Relaxed structures from a DFT study of gaseous Ti(NMe2)(OH)2; name: (dimethylamido)dihydroxotitanium

They can include metastable forms and fragments. An ion may have rearranged or come apart. Learned potentials proposed many of the starting structures.

The neutral form of Ti(NMe2)(OH)2 (2 C, 8 H, 1 N, 2 O and 1 Ti atoms, doublet), relaxed in ωB97X-D3(BJ):
14
pbc="F F F"
Ti 0.524 0.464 -1.252
C 0.131 0.48 1.673
N -0.167 -0.149 0.399
C -1.049 -1.295 0.522
H -0.789 0.845 2.169
H 0.802 1.34 1.527
H 0.627 -0.226 2.367
H -0.605 -2.08 1.163
H -1.245 -1.735 -0.468
H -2.022 -1.01 0.967
O 0.011 -0.47 -2.725
H -0.03 -0.672 -3.658
O 1.617 1.915 -1.167
H 2.193 2.593 -1.517

The cation of Ti(NMe2)(OH)2 (2 C, 8 H, 1 N, 2 O and 1 Ti atoms, charge +1, singlet), relaxed in ωB97X-D3(BJ):
14
pbc="F F F"
Ti 0.526 0.445 -1.215
C 0.167 0.499 1.643
N -0.138 -0.143 0.359
C -1.034 -1.3 0.464
H -0.766 0.847 2.113
H 0.838 1.356 1.496
H 0.652 -0.228 2.313
H -0.576 -2.066 1.11
H -1.224 -1.734 -0.528
H -1.992 -0.988 0.91
O -0.018 -0.473 -2.609
H -0.07 -0.662 -3.554
O 1.543 1.869 -1.074
H 2.093 2.578 -1.428

The anion of Ti(NMe2)(OH)2 (2 C, 8 H, 1 N, 2 O and 1 Ti atoms, charge -1, singlet), relaxed in ωB97X-D3(BJ):
14
pbc="F F F"
Ti 0.69 0.39 -1.308
C 0.131 0.475 1.644
N -0.136 -0.156 0.378
C -1.057 -1.256 0.503
H -0.788 0.901 2.109
H 0.852 1.299 1.519
H 0.564 -0.235 2.387
H -0.68 -2.046 1.193
H -1.227 -1.728 -0.478
H -2.049 -0.935 0.897
O 0.393 -0.714 -2.808
H -0.298 -0.251 -3.313
O 2.026 1.719 -1.223
H 1.578 2.538 -1.498
